Relaxed point defects in LiNbO3 (R-3)

Each is one defect in a periodic cell, named by the atoms that it adds and removes. Nearby atoms may have rearranged, and its site needn't be the most stable one. Unless it was free, the lattice is the bulk crystal's, which may come from another functional.

One Nb vacancy (Li16Nb15O48, charge -5), loosely relaxed in r2SCAN:
79
Lattice="-5.2089 -9.0221 0 -10.4179 0 0 -5.2089 -3.0074 -9.479" pbc="T T T"
Nb -10.407 -9.013 -9.152
Nb -7.827 -4.509 -9.151
Nb -15.628 -9.024 -9.127
Nb -13.018 -4.526 -9.15
O -14.604 -10.43 -8.364
O -9.363 -10.393 -8.386
O -17.357 -9.203 -8.365
O -12.153 -9.168 -8.415
O -14.921 -7.434 -8.366
O -9.696 -7.423 -8.408
O -11.997 -5.938 -8.408
O -6.82 -5.941 -8.414
O -14.737 -4.739 -8.386
O -9.561 -4.686 -8.407
O -12.282 -2.938 -8.416
O -7.154 -2.913 -8.386
Li -12.937 -7.529 -7.294
Li -7.846 -7.443 -7.296
Li -10.466 -3.075 -7.295
Li -5.209 -3.007 -6.921
Li -13.118 -10.545 -6.695
Li -18.197 -10.428 -6.693
Li -15.558 -6.087 -6.695
Li -10.417 -6.013 -6.407
O -11.302 -10.573 -6.056
O -6.023 -4.502 -6.053
O -13.926 -2.963 -6.055
O -16.315 -10.583 -5.934
O -13.926 -8.835 -5.936
O -8.753 -8.806 -5.856
O -16.635 -7.64 -5.935
O -13.664 -6.055 -5.854
O -8.828 -3.174 -5.856
O -11.414 -7.643 -5.791
O -8.507 -6.062 -5.791
O -11.329 -4.331 -5.795
Nb -15.626 -9.019 -5.083
Nb -10.451 -9.391 -4.959
Nb -7.475 -4.357 -4.96
Nb -13.325 -4.288 -4.96
Nb -7.954 -7.46 -4.462
Nb -12.898 -7.424 -4.462
Nb -10.395 -3.159 -4.464
O -6.801 -8.855 -3.657
O -14.685 -7.727 -3.658
O -9.769 -1.46 -3.657
O -12.037 -8.978 -3.63
O -7.04 -5.937 -3.63
O -4.08 -4.548 -3.572
O -7.11 -3.209 -3.574
O -12.172 -3.129 -3.63
O -4.436 -1.262 -3.573
O -9.539 -7.595 -3.506
O -12.225 -5.985 -3.505
O -9.487 -4.465 -3.507
Li -5.164 -5.968 -2.904
Li -7.796 -1.562 -2.905
Li -2.665 -1.488 -2.906
Li -10.416 -6.014 -2.737
Li -15.628 -9.021 -2.227
Li -10.369 -9.041 -2.173
Li -13.058 -4.542 -2.174
Li -7.821 -4.457 -2.174
O -13.747 -9.107 -1.113
O -8.518 -9.096 -1.119
O -6.074 -7.353 -1.114
O -11.285 -7.34 -1.092
O -14.038 -6.119 -1.122
O -8.838 -6.104 -1.094
O -11.13 -4.599 -1.092
O -5.916 -4.604 -1.128
O -8.698 -2.83 -1.12
O -3.469 -2.823 -1.127
O -11.43 -1.582 -1.112
O -6.236 -1.595 -1.127
Nb -5.207 -3.007 -0.397
Nb -13.028 -7.529 -0.346
Nb -7.801 -7.516 -0.345
Nb -10.425 -2.995 -0.346

One Nb vacancy (Li16Nb15O48, charge -4, atomic moments summing to 0.8 μB), loosely relaxed in r2SCAN:
79
Lattice="-5.2089 -9.0221 0 -10.4179 0 0 -5.2089 -3.0074 -9.479" pbc="T T T"
Nb -10.392 -9.015 -9.151
Nb -7.827 -4.502 -9.154
Nb -15.622 -9.023 -9.116
Nb -13.025 -4.537 -9.128
O -14.588 -10.424 -8.363
O -9.369 -10.413 -8.383
O -17.353 -9.217 -8.355
O -12.139 -9.174 -8.418
O -14.931 -7.428 -8.354
O -9.688 -7.426 -8.406
O -11.993 -5.942 -8.391
O -6.824 -5.936 -8.411
O -14.751 -4.725 -8.372
O -9.558 -4.676 -8.404
O -12.284 -2.942 -8.409
O -7.125 -2.912 -8.396
Li -12.919 -7.539 -7.328
Li -7.836 -7.46 -7.338
Li -10.48 -3.069 -7.337
Li -5.204 -2.99 -7.065
Li -13.111 -10.546 -6.742
Li -18.194 -10.423 -6.715
Li -15.52 -6.109 -6.73
Li -10.453 -6.019 -6.472
O -6.052 -4.491 -6.064
O -11.303 -10.605 -6.039
O -13.912 -8.821 -5.956
O -13.945 -2.971 -6.045
O -16.284 -10.593 -5.908
O -16.639 -7.655 -5.922
O -8.796 -3.175 -5.874
O -8.76 -8.813 -5.835
O -11.417 -7.644 -5.796
O -8.516 -6.066 -5.838
O -13.666 -6.034 -5.842
O -11.307 -4.31 -5.785
Nb -15.578 -8.998 -5.078
Nb -7.57 -4.482 -5.09
Nb -10.476 -9.407 -4.948
Nb -13.327 -4.283 -4.945
Nb -12.874 -7.398 -4.474
Nb -10.421 -3.111 -4.475
Nb -7.939 -7.53 -4.445
O -14.673 -7.723 -3.668
O -7.054 -5.936 -3.682
O -9.759 -1.435 -3.655
O -12.036 -8.966 -3.628
O -6.805 -8.87 -3.633
O -4.116 -4.526 -3.574
O -12.165 -3.131 -3.61
O -4.47 -1.294 -3.56
O -9.521 -7.588 -3.492
O -12.216 -5.96 -3.507
O -9.384 -4.378 -3.525
O -7.228 -3.206 -3.518
Li -5.179 -5.987 -2.876
Li -7.848 -1.452 -2.796
Li -2.679 -1.505 -2.835
Li -10.388 -5.98 -2.695
Li -15.625 -9.016 -2.179
Li -10.383 -9.032 -2.145
Li -13.062 -4.549 -2.144
Li -7.817 -4.533 -2.107
O -13.738 -9.118 -1.117
O -8.515 -9.093 -1.12
O -11.277 -7.341 -1.089
O -6.07 -7.339 -1.135
O -14.027 -6.124 -1.116
O -8.832 -6.095 -1.095
O -11.119 -4.606 -1.099
O -5.907 -4.602 -1.135
O -8.697 -2.833 -1.098
O -3.472 -2.815 -1.132
O -11.431 -1.585 -1.121
O -6.249 -1.608 -1.128
Nb -7.791 -7.51 -0.354
Nb -5.206 -3.007 -0.391
Nb -13.017 -7.54 -0.347
Nb -10.433 -2.997 -0.346

One interstitial O atom (Li16Nb16O49, charge -3, atomic moments summing to 0.9 μB), loosely relaxed in r2SCAN:
81
Lattice="-5.2089 -9.0221 0 -10.4179 0 0 -5.2089 -3.0074 -9.479" pbc="T T T"
Nb -15.631 -9.03 -9.174
Nb -10.515 -8.969 -9.065
Nb -7.82 -4.611 -9.086
Nb -12.929 -4.454 -9.109
O -14.671 -10.463 -8.373
O -17.359 -9.135 -8.375
O -14.87 -7.466 -8.382
O -9.709 -7.403 -8.365
O -11.987 -5.901 -8.366
O -9.563 -4.708 -8.373
O -9.384 -10.41 -8.327
O -6.695 -5.919 -8.273
O -14.707 -4.696 -8.347
O -7.134 -2.955 -8.329
O -12.353 -2.845 -8.282
O -12.207 -9.318 -8.248
Li -13.023 -7.503 -7.451
Li -7.828 -7.519 -7.431
Li -10.411 -3.025 -7.441
Li -5.201 -3.001 -7.348
Li -10.416 -6.015 -6.871
Li -18.236 -10.537 -6.784
Li -13.003 -10.529 -6.775
Li -15.639 -6.009 -6.786
O -13.674 -6.185 -5.974
O -8.937 -3.111 -5.959
O -8.625 -8.757 -5.935
O -11.437 -7.656 -5.896
O -8.497 -6.076 -5.88
O -11.321 -4.324 -5.887
O -14.05 -3.102 -5.852
O -16.389 -10.577 -5.843
O -11.107 -10.649 -5.85
O -13.904 -8.909 -5.85
O -16.593 -7.58 -5.846
O -6.066 -4.328 -5.848
Nb -10.325 -9.086 -5.13
Nb -13.11 -4.57 -5.147
Nb -7.812 -4.407 -5.132
Nb -15.633 -9.016 -5.048
Nb -12.936 -7.582 -4.451
Nb -7.817 -7.43 -4.427
Nb -10.501 -3.046 -4.438
Nb -5.219 -3.025 -4.252
O -4.174 -4.693 -3.829
O -7.177 -3.041 -3.823
O -4.286 -1.328 -3.804
O -12.28 -5.982 -3.675
O -9.455 -4.427 -3.668
O -11.933 -8.963 -3.627
O -6.784 -8.839 -3.608
O -14.681 -7.745 -3.627
O -9.524 -7.653 -3.646
O -7.103 -5.851 -3.625
O -12.203 -3.236 -3.625
O -9.787 -1.455 -3.617
Li -10.429 -6.019 -2.723
Li -5.139 -6.046 -2.713
Li -7.875 -1.531 -2.711
Li -2.611 -1.449 -2.686
O -5.231 -3.113 -2.371
Li -10.468 -8.997 -2.051
Li -12.977 -4.462 -2.055
Li -15.629 -9.016 -2.019
Li -7.824 -4.58 -2.021
O -8.524 -9.175 -1.105
O -13.751 -9.054 -1.096
O -6.103 -7.389 -1.074
O -11.368 -7.284 -1.123
O -8.843 -6.193 -1.124
O -14.132 -6.066 -1.113
O -11.054 -4.557 -1.131
O -8.639 -2.782 -1.129
O -11.381 -1.583 -1.073
O -3.26 -2.928 -0.959
O -6.222 -1.365 -0.964
O -6.205 -4.702 -0.843
Nb -5.203 -3.018 -0.481
Nb -7.814 -7.604 -0.3
Nb -13.114 -7.45 -0.304
Nb -10.341 -2.968 -0.31

One interstitial Nb atom (Li16Nb17O48, charge +5), loosely relaxed in r2SCAN:
81
Lattice="-5.2089 -9.0221 0 -10.4179 0 0 -5.2089 -3.0074 -9.479" pbc="T T T"
Nb -7.816 -4.522 -9.266
Nb -10.401 -9.119 -9.151
Nb -15.721 -9 -9.154
Li -13.02 -7.511 -9.193
Nb -12.955 -4.447 -9.153
O -14.602 -10.396 -8.503
O -9.753 -7.453 -8.503
O -6.779 -5.925 -8.463
O -14.721 -4.726 -8.5
O -9.549 -4.711 -8.459
O -7.116 -2.92 -8.462
O -9.386 -10.461 -8.359
O -17.391 -9.201 -8.362
O -12.185 -9.137 -8.428
O -14.846 -7.446 -8.433
O -12.041 -5.979 -8.432
O -12.3 -2.902 -8.356
Li -7.857 -7.509 -7.495
Li -5.193 -3.065 -7.488
Li -10.386 -2.981 -7.495
Li -13.017 -7.543 -7.062
Li -18.233 -10.531 -6.784
Li -13.017 -10.453 -6.76
Li -15.562 -6.067 -6.773
Li -10.487 -6.043 -6.774
O -8.521 -6.121 -5.981
O -6.063 -4.325 -5.986
O -8.851 -3.094 -5.986
O -16.309 -10.599 -5.88
O -11.139 -10.607 -5.903
O -8.711 -8.829 -5.879
O -16.631 -7.605 -5.904
O -11.291 -4.351 -5.905
O -14.046 -3.136 -5.88
O -13.873 -8.828 -5.837
O -11.466 -7.61 -5.839
O -13.72 -6.135 -5.842
Nb -7.811 -4.51 -5.356
Nb -15.615 -8.972 -5.097
Nb -10.47 -9.041 -5.094
Nb -12.985 -4.552 -5.099
Nb -7.868 -7.596 -4.508
Nb -5.122 -3.023 -4.503
Nb -10.456 -2.928 -4.507
Nb -13.022 -7.522 -4.353
O -6.798 -8.893 -3.662
O -7.15 -5.88 -3.675
O -9.329 -4.406 -3.675
O -6.963 -3.259 -3.676
O -12.114 -3.204 -3.662
O -4.529 -1.447 -3.662
O -11.955 -8.905 -3.596
O -14.753 -7.755 -3.598
O -9.524 -7.697 -3.629
O -12.362 -5.905 -3.598
O -4.2 -4.407 -3.63
O -9.713 -1.442 -3.632
Li -10.583 -6.1 -2.78
Li -5.059 -6.111 -2.782
Li -2.603 -1.505 -2.808
Li -7.813 -1.329 -2.783
Nb -7.82 -4.523 -2.321
Li -15.635 -9.014 -2.107
Li -10.421 -9.03 -2.105
Li -13.016 -4.513 -2.112
O -8.505 -9.108 -1.201
O -8.664 -5.926 -1.196
O -11.08 -4.605 -1.153
O -6.177 -4.542 -1.196
O -8.608 -3.078 -1.197
O -3.493 -2.82 -1.201
O -11.446 -1.62 -1.206
O -13.679 -9.142 -1.143
O -11.292 -7.28 -1.148
O -6.102 -7.301 -1.148
O -14.103 -6.144 -1.145
O -6.256 -1.631 -1.149
Nb -13.022 -7.518 -0.38
Nb -7.802 -7.593 -0.338
Nb -10.481 -2.984 -0.348
Nb -5.163 -2.969 -0.348

One interstitial Nb atom (Li16Nb17O48, charge +4, atomic moments summing to 0.9 μB), loosely relaxed in r2SCAN:
81
Lattice="-5.2089 -9.0221 0 -10.4179 0 0 -5.2089 -3.0074 -9.479" pbc="T T T"
Nb -10.405 -9.104 -9.153
Nb -15.7 -9 -9.159
Li -13.02 -7.517 -9.237
Nb -12.963 -4.461 -9.156
Nb -7.818 -4.519 -9.245
O -14.604 -10.405 -8.492
O -9.74 -7.451 -8.49
O -6.774 -5.924 -8.458
O -14.727 -4.717 -8.49
O -7.12 -2.914 -8.453
O -9.388 -10.455 -8.363
O -17.378 -9.202 -8.368
O -12.18 -9.127 -8.426
O -14.837 -7.449 -8.431
O -12.052 -5.987 -8.429
O -9.548 -4.718 -8.447
O -12.303 -2.907 -8.363
Li -7.852 -7.501 -7.496
Li -5.205 -3.059 -7.49
Li -10.383 -2.988 -7.494
Li -13.019 -7.537 -7.078
Li -18.232 -10.532 -6.793
Li -13.015 -10.471 -6.777
Li -15.577 -6.059 -6.78
Li -10.476 -6.038 -6.784
O -8.514 -6.114 -5.965
O -6.081 -4.321 -5.968
O -8.853 -3.106 -5.973
O -16.308 -10.603 -5.893
O -11.137 -10.601 -5.909
O -8.708 -8.828 -5.888
O -16.63 -7.611 -5.908
O -11.3 -4.35 -5.91
O -14.052 -3.136 -5.892
O -13.872 -8.831 -5.844
O -11.465 -7.607 -5.844
O -13.726 -6.134 -5.844
Nb -7.818 -4.511 -5.29
Nb -15.617 -8.988 -5.104
Nb -10.455 -9.036 -5.101
Nb -12.997 -4.541 -5.104
Nb -7.852 -7.588 -4.497
Nb -5.138 -3.013 -4.495
Nb -10.458 -2.948 -4.497
Nb -13.022 -7.523 -4.359
O -6.793 -8.919 -3.675
O -7.109 -5.931 -3.657
O -9.398 -4.418 -3.663
O -12.142 -3.194 -3.677
O -6.945 -3.195 -3.664
O -4.51 -1.432 -3.677
O -11.953 -8.903 -3.6
O -14.751 -7.759 -3.602
O -9.521 -7.692 -3.638
O -12.366 -5.907 -3.602
O -4.21 -4.407 -3.64
O -9.711 -1.449 -3.642
Li -10.586 -6.106 -2.766
Li -5.05 -6.115 -2.766
Li -2.606 -1.506 -2.79
Li -7.814 -1.323 -2.766
Nb -7.819 -4.52 -2.342
Li -15.641 -9.021 -2.107
Li -10.411 -9.035 -2.101
Li -13.016 -4.5 -2.109
O -8.517 -9.119 -1.198
O -11.295 -7.285 -1.151
O -8.684 -5.969 -1.186
O -11.084 -4.604 -1.152
O -6.122 -4.542 -1.187
O -8.631 -3.03 -1.192
O -3.48 -2.824 -1.199
O -11.446 -1.607 -1.201
O -13.683 -9.137 -1.146
O -6.095 -7.308 -1.146
O -14.094 -6.142 -1.148
O -6.25 -1.625 -1.143
Nb -7.811 -7.581 -0.361
Nb -13.024 -7.518 -0.378
Nb -10.468 -2.981 -0.363
Nb -5.163 -2.984 -0.365

O in place of one Li atom (Li15Nb16O49, charge +1), loosely relaxed in r2SCAN:
80
Lattice="-5.2089 -9.0221 0 -10.4179 0 0 -5.2089 -3.0074 -9.479" pbc="T T T"
Nb -15.599 -9.019 -9.155
Nb -10.436 -8.978 -9.179
Nb -12.804 -4.426 -9.227
Nb -7.759 -4.435 -9.121
O -9.269 -10.206 -8.388
O -12.138 -9.156 -8.373
O -17.332 -9.128 -8.397
O -14.924 -7.394 -8.376
O -9.689 -7.376 -8.401
O -11.924 -5.871 -8.379
O -9.494 -4.676 -8.377
O -12.251 -2.848 -8.374
O -14.609 -10.389 -8.348
O -6.709 -5.838 -8.317
O -7.217 -2.83 -8.336
O -14.519 -4.751 -8.023
Li -13.027 -7.492 -7.46
Li -7.837 -7.534 -7.426
O -14.886 -3.475 -7.429
Li -10.365 -2.982 -7.419
Li -18.209 -10.49 -6.894
Li -12.966 -10.6 -6.797
Li -10.453 -6.051 -6.812
Li -15.724 -6.045 -6.735
O -14.167 -3.276 -6.149
O -16.358 -10.621 -5.875
O -8.691 -8.877 -5.88
O -11.454 -7.693 -5.852
O -13.734 -6.189 -5.885
O -11.355 -4.358 -5.868
O -11.19 -10.659 -5.822
O -13.917 -8.888 -5.844
O -16.685 -7.635 -5.844
O -8.591 -6.163 -5.845
O -8.909 -3.149 -5.85
O -6.197 -4.45 -5.744
Nb -10.395 -9.092 -5.092
Nb -15.668 -9.043 -5.075
Nb -13.02 -4.691 -5.027
Nb -7.941 -4.58 -5.043
Nb -13.029 -7.659 -4.42
Nb -7.841 -7.567 -4.386
Nb -5.368 -3.055 -4.45
Nb -10.487 -3.011 -4.413
O -12.329 -5.986 -3.669
O -4.196 -4.397 -3.716
O -12.242 -3.187 -3.687
O -4.495 -1.512 -3.697
O -12.012 -8.998 -3.591
O -6.795 -8.95 -3.613
O -9.571 -7.796 -3.612
O -14.753 -7.747 -3.621
O -7.215 -5.975 -3.571
O -9.478 -4.415 -3.597
O -7.009 -3.212 -3.555
O -9.766 -1.446 -3.612
Li -10.418 -6.051 -2.689
Li -5.199 -6.038 -2.715
Li -7.898 -1.518 -2.739
Li -2.665 -1.533 -2.727
Li -10.378 -8.991 -2.069
Li -13.04 -4.439 -2.057
Li -15.62 -9.018 -2.02
Li -7.8 -4.51 -2.019
O -14.053 -6.062 -1.231
O -11.12 -4.512 -1.183
O -5.869 -4.541 -1.162
O -13.712 -9.053 -1.081
O -8.48 -9.079 -1.144
O -6.07 -7.296 -1.122
O -11.284 -7.244 -1.146
O -8.839 -6.087 -1.12
O -3.398 -2.786 -1.14
O -6.149 -1.548 -1.122
O -8.69 -2.722 -0.994
O -11.378 -1.526 -1.041
Nb -13.038 -7.403 -0.377
Nb -7.801 -7.496 -0.343
Nb -10.445 -3.024 -0.31
Nb -5.094 -3.009 -0.346

O in place of one Li atom (Li15Nb16O49, charge +3, atomic moments summing to 1.7 μB), loosely relaxed in r2SCAN:
80
Lattice="-5.2089 -9.0221 0 -10.4179 0 0 -5.2089 -3.0074 -9.479" pbc="T T T"
Nb -12.706 -4.458 -9.318
Nb -10.423 -9.031 -9.182
Nb -15.6 -9.028 -9.148
Nb -7.743 -4.415 -9.116
O -9.271 -10.286 -8.405
O -12.12 -9.18 -8.363
O -17.334 -9.148 -8.397
O -14.94 -7.376 -8.385
O -9.671 -7.418 -8.392
O -11.933 -5.894 -8.383
O -9.472 -4.711 -8.372
O -12.265 -2.873 -8.397
O -14.599 -10.383 -8.333
O -6.662 -5.811 -8.298
O -7.198 -2.835 -8.309
O -14.534 -4.517 -7.998
Li -13.014 -7.492 -7.523
Li -7.825 -7.518 -7.453
Li -10.373 -3.008 -7.462
O -14.941 -3.455 -7.303
Li -18.134 -10.387 -6.951
Li -12.977 -10.563 -6.818
Li -10.454 -6.041 -6.846
Li -15.727 -6.173 -6.724
O -14.144 -3.191 -6.209
O -16.36 -10.638 -5.88
O -13.928 -8.889 -5.851
O -8.687 -8.853 -5.885
O -11.463 -7.673 -5.873
O -13.776 -6.18 -5.927
O -8.583 -6.128 -5.853
O -11.363 -4.35 -5.902
O -11.194 -10.656 -5.781
O -16.706 -7.655 -5.842
O -8.879 -3.15 -5.842
O -6.077 -4.526 -5.617
Nb -15.672 -9.05 -5.069
Nb -10.387 -9.02 -5.099
Nb -12.996 -4.741 -5.043
Nb -8.025 -4.585 -4.972
Nb -13.062 -7.685 -4.44
Nb -7.818 -7.572 -4.382
Nb -10.55 -2.99 -4.44
Nb -5.44 -2.901 -4.357
O -4.296 -4.415 -3.868
O -12.347 -5.984 -3.694
O -12.291 -3.207 -3.704
O -12.023 -8.988 -3.608
O -6.801 -8.953 -3.605
O -14.771 -7.76 -3.63
O -9.58 -7.769 -3.644
O -7.203 -5.961 -3.575
O -9.508 -4.431 -3.628
O -9.808 -1.461 -3.615
O -4.48 -1.455 -3.631
O -7.065 -3.152 -3.503
Li -10.425 -6.065 -2.669
Li -5.229 -6.069 -2.685
Li -7.977 -1.46 -2.742
Li -2.634 -1.532 -2.674
Li -15.636 -9.023 -1.994
Li -10.342 -8.98 -2.05
Li -13.002 -4.486 -2.007
Li -7.775 -4.5 -1.948
O -14.045 -6.089 -1.233
O -5.847 -4.567 -1.162
O -11.126 -4.534 -1.214
O -3.371 -2.831 -1.151
O -13.676 -9.074 -1.145
O -8.472 -9.084 -1.118
O -6.073 -7.303 -1.125
O -11.262 -7.25 -1.142
O -8.832 -6.085 -1.116
O -6.07 -1.559 -1.129
O -11.4 -1.54 -1.059
O -8.704 -2.706 -0.948
Nb -13.026 -7.444 -0.401
Nb -7.804 -7.484 -0.334
Nb -5.032 -3.074 -0.324
Nb -10.477 -3.05 -0.334

O in place of one Li atom (Li15Nb16O49, charge -3), loosely relaxed in r2SCAN:
80
Lattice="-5.2089 -9.0221 0 -10.4179 0 0 -5.2089 -3.0074 -9.479" pbc="T T T"
Nb -10.436 -9.019 -9.185
Nb -13.003 -4.49 -9.183
Nb -7.804 -4.542 -9.188
Nb -15.621 -9.022 -9.119
O -14.619 -10.438 -8.357
O -9.284 -10.265 -8.396
O -17.347 -9.181 -8.357
O -12.143 -9.204 -8.382
O -14.899 -7.444 -8.354
O -9.727 -7.412 -8.431
O -11.97 -5.915 -8.432
O -6.795 -5.929 -8.387
O -14.662 -4.857 -8.392
O -9.552 -4.722 -8.431
O -12.302 -2.921 -8.389
O -7.299 -2.921 -8.398
Li -12.985 -7.492 -7.358
Li -7.851 -7.505 -7.365
Li -10.403 -3.048 -7.363
Li -13.021 -10.645 -6.824
Li -18.324 -10.455 -6.824
Li -15.518 -5.985 -6.819
O -5.222 -2.973 -6.801
Li -10.414 -6.011 -6.692
O -16.219 -10.636 -5.889
O -8.792 -8.828 -5.889
O -13.93 -8.734 -5.888
O -16.717 -7.701 -5.889
O -13.66 -6.02 -5.888
O -8.792 -3.204 -5.888
O -11.475 -7.52 -5.781
O -8.58 -6.182 -5.781
O -11.189 -4.348 -5.782
O -11.617 -10.307 -5.6
O -6.1 -4.879 -5.646
O -13.554 -2.849 -5.642
Nb -15.623 -9.028 -5.077
Nb -10.469 -9.008 -4.958
Nb -7.788 -4.562 -4.964
Nb -12.988 -4.469 -4.963
Nb -5.21 -2.996 -5.037
Nb -7.851 -7.563 -4.408
Nb -13.035 -7.461 -4.403
Nb -10.358 -3.033 -4.406
O -4.169 -4.366 -3.788
O -6.901 -3.24 -3.776
O -4.546 -1.43 -3.784
O -6.802 -8.994 -3.651
O -14.8 -7.659 -3.647
O -9.645 -1.403 -3.65
O -12.052 -8.773 -3.461
O -9.553 -7.718 -3.536
O -7.19 -6.054 -3.478
O -12.325 -5.907 -3.534
O -9.372 -4.424 -3.535
O -11.996 -3.207 -3.476
Li -5.181 -5.838 -2.876
Li -7.668 -1.612 -2.882
Li -2.766 -1.574 -2.882
Li -10.42 -6.014 -2.661
Li -15.621 -9.024 -2.096
Li -10.442 -9.006 -2.069
Li -12.996 -4.492 -2.076
Li -7.808 -4.541 -2.073
O -8.524 -9.116 -1.206
O -14.044 -6.101 -1.207
O -5.911 -4.606 -1.18
O -8.674 -2.826 -1.201
O -3.473 -2.823 -1.184
O -6.234 -1.597 -1.182
O -13.757 -9.08 -1.098
O -6.084 -7.381 -1.098
O -11.284 -7.313 -1.096
O -8.844 -6.119 -1.094
O -11.099 -4.606 -1.096
O -11.4 -1.586 -1.101
Nb -7.829 -7.564 -0.361
Nb -13.042 -7.476 -0.361
Nb -10.368 -3.002 -0.358
Nb -5.208 -3.007 -0.411

O in place of one Li atom (Li15Nb16O49, charge +2, atomic moments summing to 0.9 μB), loosely relaxed in r2SCAN:
80
Lattice="-5.2089 -9.0221 0 -10.4179 0 0 -5.2089 -3.0074 -9.479" pbc="T T T"
Nb -12.707 -4.453 -9.32
Nb -10.433 -9.028 -9.179
Nb -15.599 -9.016 -9.147
Nb -7.742 -4.412 -9.116
O -9.28 -10.285 -8.404
O -12.13 -9.169 -8.368
O -17.34 -9.141 -8.401
O -14.943 -7.372 -8.379
O -9.674 -7.417 -8.39
O -11.925 -5.884 -8.381
O -9.471 -4.704 -8.368
O -12.269 -2.87 -8.392
O -14.606 -10.382 -8.339
O -6.673 -5.817 -8.314
O -7.195 -2.822 -8.326
O -14.547 -4.539 -8.006
Li -13.029 -7.477 -7.485
Li -7.828 -7.518 -7.429
Li -10.375 -3.005 -7.422
O -14.942 -3.451 -7.318
Li -18.129 -10.384 -6.938
Li -12.974 -10.599 -6.79
Li -10.465 -6.054 -6.8
Li -15.765 -6.102 -6.677
O -14.148 -3.207 -6.217
O -16.367 -10.62 -5.884
O -13.932 -8.891 -5.856
O -8.689 -8.869 -5.892
O -11.465 -7.699 -5.862
O -13.771 -6.166 -5.897
O -8.586 -6.157 -5.861
O -11.375 -4.349 -5.877
O -8.919 -3.147 -5.853
O -11.188 -10.666 -5.801
O -16.705 -7.646 -5.847
O -6.201 -4.405 -5.725
Nb -10.385 -9.082 -5.098
Nb -15.688 -9.05 -5.07
Nb -12.989 -4.747 -4.965
Nb -7.96 -4.582 -5.044
Nb -13.051 -7.709 -4.446
Nb -7.84 -7.556 -4.381
Nb -10.497 -3.011 -4.422
Nb -5.418 -3.014 -4.388
O -4.205 -4.374 -3.758
O -12.32 -6.016 -3.667
O -12.24 -3.194 -3.679
O -4.499 -1.484 -3.679
O -12.025 -9.006 -3.591
O -6.804 -8.945 -3.61
O -14.761 -7.753 -3.628
O -9.58 -7.788 -3.624
O -7.215 -5.966 -3.574
O -9.479 -4.413 -3.605
O -9.787 -1.445 -3.615
O -7.035 -3.191 -3.496
Li -7.956 -1.5 -2.77
Li -10.404 -6.06 -2.688
Li -5.207 -6.045 -2.723
Li -2.659 -1.539 -2.724
Li -10.358 -8.98 -2.074
Li -15.627 -9.019 -2.02
Li -13.025 -4.452 -2.029
Li -7.789 -4.52 -2.007
O -14.046 -6.079 -1.226
O -5.849 -4.564 -1.157
O -11.132 -4.528 -1.21
O -13.678 -9.069 -1.137
O -8.476 -9.082 -1.125
O -11.262 -7.253 -1.137
O -6.075 -7.299 -1.128
O -8.84 -6.08 -1.116
O -3.373 -2.815 -1.139
O -6.076 -1.558 -1.13
O -11.389 -1.526 -1.052
O -8.7 -2.707 -0.955
Nb -13.03 -7.433 -0.4
Nb -7.804 -7.483 -0.343
Nb -5.038 -3.072 -0.32
Nb -10.477 -3.046 -0.335

O in place of one Li atom (Li15Nb16O49, charge +4, atomic moments summing to 0.8 μB), loosely relaxed in r2SCAN:
80
Lattice="-5.2089 -9.0221 0 -10.4179 0 0 -5.2089 -3.0074 -9.479" pbc="T T T"
Nb -12.672 -4.505 -9.343
Nb -10.438 -9.058 -9.171
Nb -15.602 -9.041 -9.134
Nb -7.731 -4.425 -9.113
O -9.266 -10.361 -8.378
O -17.349 -9.17 -8.404
O -9.658 -7.463 -8.384
O -14.954 -7.388 -8.376
O -11.93 -5.917 -8.371
O -9.456 -4.753 -8.373
O -12.269 -2.906 -8.392
O -14.598 -10.401 -8.326
O -12.117 -9.192 -8.347
O -6.631 -5.809 -8.292
O -7.187 -2.851 -8.303
O -14.607 -4.319 -8.077
Li -13.025 -7.486 -7.513
Li -7.813 -7.517 -7.435
Li -10.37 -3.032 -7.448
O -14.938 -3.308 -7.327
Li -18.085 -10.33 -6.934
Li -13.007 -10.56 -6.808
Li -10.428 -6.039 -6.838
Li -15.751 -6.155 -6.673
O -14.108 -3.119 -6.301
O -16.356 -10.637 -5.881
O -13.939 -8.872 -5.855
O -8.687 -8.834 -5.897
O -11.469 -7.641 -5.876
O -13.807 -6.135 -5.949
O -8.554 -6.123 -5.858
O -11.333 -4.355 -5.933
O -11.221 -10.604 -5.786
O -16.715 -7.654 -5.836
O -8.884 -3.149 -5.827
O -6.065 -4.431 -5.602
Nb -15.686 -9.053 -5.067
Nb -10.375 -8.97 -5.099
Nb -12.942 -4.737 -5.056
Nb -7.987 -4.584 -4.981
Nb -13.081 -7.688 -4.449
Nb -7.809 -7.557 -4.371
Nb -10.522 -3.002 -4.442
Nb -5.524 -2.827 -4.364
O -4.319 -4.374 -3.951
O -12.349 -5.974 -3.709
O -12.293 -3.221 -3.734
O -12.04 -8.969 -3.604
O -6.801 -8.948 -3.6
O -14.781 -7.752 -3.627
O -9.582 -7.757 -3.644
O -9.495 -4.433 -3.629
O -9.82 -1.458 -3.609
O -4.488 -1.434 -3.632
O -7.212 -5.958 -3.548
O -7.107 -3.115 -3.459
Li -8.02 -1.433 -2.751
Li -10.406 -6.073 -2.674
Li -5.275 -6.128 -2.662
Li -2.632 -1.545 -2.694
Li -10.327 -9.005 -2.065
Li -15.655 -9.042 -1.994
Li -12.963 -4.532 -1.993
Li -7.77 -4.515 -1.94
O -14.039 -6.122 -1.211
O -11.128 -4.572 -1.215
O -3.357 -2.877 -1.163
O -13.68 -9.102 -1.146
O -8.473 -9.103 -1.11
O -11.253 -7.279 -1.141
O -6.076 -7.328 -1.107
O -8.834 -6.093 -1.096
O -5.839 -4.61 -1.135
O -11.414 -1.569 -1.071
O -6.043 -1.589 -1.131
O -8.71 -2.72 -0.919
Nb -13.006 -7.477 -0.407
Nb -7.82 -7.505 -0.328
Nb -10.495 -3.08 -0.346
Nb -4.992 -3.109 -0.315
